Relaxed surfaces of Sr3SnN3 (R-3)

Miller indices refer to the conventional cell with roughly a = 9.9 Å, c = 10.3 Å. A slab's termination, or an adsorbate's site, needn't be the most stable one. Unless it was free, the lattice is the bulk crystal's, which may come from another functional.

A (01-12) slab (18 N, 6 Sn and 18 Sr atoms), relaxed in r2SCAN:
42
Lattice="6.6875 0 0 0 9.9403 0 0 0 27.5716" pbc="T T F"
Sr 2.241 3.423 7.84
Sn 3.374 0.074 8.238
N 5.1 8.876 8.394
Sr 0.606 7.53 8.495
Sr 6.393 0.965 8.889
N 3.987 2.011 8.876
N 2.555 5.581 8.896
N 1.997 9.316 9.74
N 0.644 3.039 9.912
Sr 4.904 4.074 10.013
Sr 4.007 7.389 10.006
Sn 1.25 4.992 10.407
N 6.292 6.296 10.554
Sr 2.612 1.605 11.022
Sr 1.304 8.313 12.075
N 4.318 3.704 12.586
Sn 2.651 4.98 12.804
Sr 6.569 2.585 12.992
Sr 5.698 5.958 13.146
N 1.782 0.677 13.218
N 3.287 6.932 13.22
N 1.405 4.294 14.353
N 6.588 7.978 14.352
Sr 4.176 8.953 14.426
Sr 3.306 2.385 14.579
Sn 0.536 9.93 14.768
N 5.556 1.267 14.986
Sr 1.883 6.598 15.496
Sr 0.575 3.365 16.549
N 3.583 8.615 17.018
Sn 1.937 9.918 17.165
Sr 4.971 0.896 17.559
Sr 5.868 7.522 17.566
N 2.543 1.931 17.66
N 1.189 5.594 17.831
N 5.888 2.959 18.695
Sr 3.481 4.005 18.683
N 0.632 9.33 18.675
Sr 2.581 7.381 19.076
N 4.774 6.034 19.178
Sn 6.5 4.896 19.333
Sr 0.946 1.547 19.732

A (0001) slab (18 N, 6 Sn and 18 Sr atoms), relaxed in r2SCAN:
42
Lattice="9.9403 0 0 4.9701 8.6085 0 0 0 25.4326" pbc="T T F"
Sr 7.474 0.541 7.861
Sr 1.702 1.866 7.861
Sr 5.735 6.202 7.861
Sn 4.97 2.87 8.74
N 9.396 1.868 8.954
N 13.564 7.203 8.954
N 6.86 8.146 8.954
N 5.852 1.144 9.599
N 3.035 2.969 9.599
N 6.023 4.496 9.599
Sn 0 0 9.713
Sr 3.547 0.676 10.611
Sr 7.582 2.734 10.611
Sr 3.782 5.199 10.611
Sr 10.944 3.2 11.182
Sr 7.239 6.139 11.182
Sr 11.637 7.878 11.182
N 8.68 4.221 12.277
N 11.885 5.406 12.277
N 9.256 7.59 12.277
Sn 0 0 12.522
Sn 9.94 5.739 12.911
N 7.996 0.333 13.156
N 1.261 1.518 13.156
N 5.654 6.758 13.156
Sr 8.936 2.539 14.251
Sr 13.213 6.469 14.251
Sr 7.671 8.208 14.251
Sr 6.158 0.54 14.821
Sr 2.358 3.005 14.821
Sr 6.394 5.063 14.821
Sn 9.94 5.739 15.72
N 3.917 1.243 15.834
N 6.905 2.77 15.834
N 4.089 4.595 15.834
N 10.484 3.871 16.479
N 8.05 6.202 16.479
N 11.286 7.144 16.479
Sn 4.97 2.87 16.693
Sr 8.238 3.873 17.572
Sr 12.407 5.198 17.572
Sr 9.176 8.146 17.572

A (3-2-12) slab (24 N, 8 Sn and 24 Sr atoms), relaxed in r2SCAN:
56
Lattice="8.9488 0 0 1.0464 11.9347 0 0 0 25.1347" pbc="T T F"
Sn 3.93 10.675 7.774
Sr 9.077 8.407 8.101
N 2.665 0.712 8.338
Sr 5.749 1.022 8.301
Sr 1.417 3.116 8.274
Sr 7.546 5.263 8.417
N 7.888 2.505 8.467
N 1.088 5.74 8.498
N 2.402 9.499 8.507
Sr 3.299 6.988 8.603
N 6.631 7.574 8.794
N 7.932 10.717 8.881
Sr 1.213 11.856 8.947
Sn 6.259 9.549 9.167
Sn 7.356 2.788 10.472
Sr 3.295 0.689 10.822
N 5.632 1.646 10.866
N 7.042 4.809 10.943
Sr 1.156 5.309 10.985
N 3.39 6.723 11.082
Sr 2.952 9.45 11.124
N 5.55 9.882 11.123
Sr 6.005 7.079 11.21
Sr 7.815 11.26 11.44
N 2.242 2.943 11.505
N 1.848 11.76 11.484
Sr 4.568 3.973 11.604
Sn 0.519 1.841 11.996
Sn 2.909 6.922 13.139
Sr 7.809 4.79 13.531
N 1.186 5.821 13.63
N 2.626 8.938 13.651
Sr 5.608 9.438 13.694
Sr 6.372 1.684 13.925
N 7.873 10.815 14.012
Sr 1.522 11.248 14.011
N 8.987 2.04 14.053
Sr 2.272 3.455 14.15
N 5.335 3.954 14.192
N 6.745 7.117 14.268
Sr 9.081 8.074 14.313
Sn 5.021 5.975 14.663
Sn 7.165 11.149 15.968
Sr 3.262 8.842 16.188
N 5.746 1.189 16.341
N 5.491 9.981 16.254
Sr 9.078 1.776 16.532
N 2.34 3.024 16.637
N 2.073 11.199 16.628
Sr 4.831 3.5 16.718
N 4.489 6.258 16.667
Sr 6.628 7.741 16.834
N 0.763 8.051 16.797
Sr 2.011 5.647 16.861
Sr 3.3 0.356 17.034
Sn 9.493 10.022 17.361

A (2-1-13) slab (24 N, 8 Sn and 24 Sr atoms), relaxed in r2SCAN with the first 20 atoms held:
56
Lattice="6.6875 0 0 -0.7001 15.5515 0 0 0 26.5368" pbc="T T F"
Sn 0.531 3.429 11.236
N 6.564 1.434 11.407
Sr 5.865 11.392 11.569
Sr 0.595 7.137 11.946
N 1.09 9.656 12.385
N 0.696 13.431 12.371
Sr 1.892 0.398 12.81
Sr 2.609 11.694 13.187
N 2.61 6.101 13.349
Sn 1.956 4.106 13.52
Sr 5.012 5.134 13.632
N 3.611 2.816 13.698
Sr 3.462 8.422 13.949
N 4.863 10.74 13.883
Sn -0.169 9.45 14.061
N 5.864 7.455 14.232
Sr 5.865 1.862 14.394
Sr -0.105 13.158 14.771
N 1.09 0.125 15.21
N 0.696 3.9 15.196
Sn 0.834 12.537 7.94
Sr 6.069 8.767 7.964
Sn 3.054 7.788 8.087
N 3.666 9.702 8.11
N 4.647 6.57 8.242
Sr 4.308 11.966 8.35
Sr 0.019 5.294 8.722
N -0.061 10.996 8.947
Sr 1.54 1.06 9.197
N 0.204 14.095 9.167
N 1.419 7.412 9.304
N 1.848 3.578 9.636
Sr 2.004 10.033 10.069
Sr 3.379 5.531 10.222
Sn 1.81 13.75 10.643
N 3.332 0.109 10.697
N 3.425 12.351 10.708
Sr 5.025 14.691 10.909
N 5.623 4.771 11.047
Sr 4.188 2.394 11.146
Sr 1.204 6.422 15.626
Sr 2.631 2.082 15.94
Sn 1.189 10.112 16.399
N 1.843 12.117 16.38
Sr 4.249 11.136 16.531
N 4.912 1.154 16.606
N 2.718 8.688 16.676
Sr 2.922 14.479 16.73
N 5.19 13.464 16.913
Sr 5.051 7.827 17.042
Sn 5.968 15.545 17.056
Sr 6.309 3.827 17.44
N -0.001 6.212 17.801
N -0.256 9.921 17.911
Sr 0.189 12.414 18.338
Sr 1.248 8.001 18.788
